Relaxed structures from a DFT study of these cases:
- bulk wurtzite Al0.67Sc0.33N; ordered alloy with zigzag chains of the rarer cation, stress-free
- bulk rock-salt TiC; stress-free
- a shorted capacitor of wurtzite Al0.67Sc0.33N (0001) between Ti-ended TiC(111) electrodes; 8 cation planes thick, ordered alloy with zigzag chains of the rarer cation, rock-salt TiC strained to fit the film, abrupt single-domain model

They can include metastable forms, forms that only their symmetry keeps from distorting, and reference structures, such as a clean host or a free molecule. Many lattices were held, and may come from another functional. Learned potentials proposed many of the starting structures, and made any amorphous part.

A periodic stack of film and electrode (16 Al, 9 C, 24 N, 8 Sc and 12 Ti atoms), relaxed in r2SCAN+rVV10 with its third lattice vector free:
69
Lattice="5.6364 0 0 -2.8182 4.9051 0 -1.8763 -0.0021 28.8426" pbc="T T T"
N 2.912 1.788 1.827
N 0.094 3.125 1.827
N -0.132 0.005 2.094
Sc 1.961 0.004 2.352
Al -0.95 1.693 2.439
Al 1.869 3.221 2.439
N -1.036 1.799 4.318
N 1.782 3.114 4.318
N 2.033 0.004 4.528
Sc -0.071 0.004 4.783
Al 2.831 1.688 4.922
Al 0.013 3.225 4.922
N 2.907 1.79 6.802
N 0.089 3.122 6.802
N -0.151 0.004 6.971
Sc 1.936 0.004 7.271
Al -0.951 1.679 7.387
Al 1.868 3.233 7.387
N -1.025 1.78 9.273
N 1.794 3.133 9.273
N 2.018 0.004 9.452
Sc -0.06 0.004 9.78
Al 2.829 1.68 9.853
Al 0.01 3.233 9.853
N 2.904 1.779 11.735
N 0.086 3.133 11.735
N -0.138 0.004 11.983
Sc 1.96 0.004 12.273
Al -0.958 1.7 12.332
Al 1.86 3.213 12.332
N -1.049 1.817 14.206
N 1.769 3.094 14.206
N 2.044 0.003 14.485
Sc -0.106 0.003 14.647
Al 2.841 1.711 14.834
Al 0.022 3.201 14.834
N 2.922 1.813 16.733
N 0.101 3.099 16.734
N -0.17 0.001 16.765
Sc 1.91 0.003 16.935
Al -0.93 1.635 17.271
Al 1.887 3.271 17.272
Ti -0.033 0.006 19.318
Ti 2.834 1.661 19.334
Ti 0.019 3.25 19.332
C 3.755 0.003 20.339
C 0.943 1.634 20.337
C -1.874 3.276 20.331
Ti 1.88 0.004 21.631
Ti -0.933 1.639 21.657
Ti 1.884 3.273 21.657
C -0.001 0.002 22.803
C 2.826 1.636 22.81
C 0.007 3.274 22.809
Ti 3.763 0.001 23.915
Ti 0.944 1.625 23.949
Ti -1.874 3.284 23.947
C 1.842 0.002 25.319
C -0.911 1.645 25.312
C 1.906 3.264 25.312
Ti 2.851 1.594 26.21
Ti 0.032 3.313 26.212
Ti -0.054 0 26.262
N 2.733 1.781 28.193
N -0.085 3.127 28.194
N 0.15 0.001 28.383
Sc 3.7 0.002 28.739
Al 0.952 1.674 28.785
Al -1.867 3.234 28.785
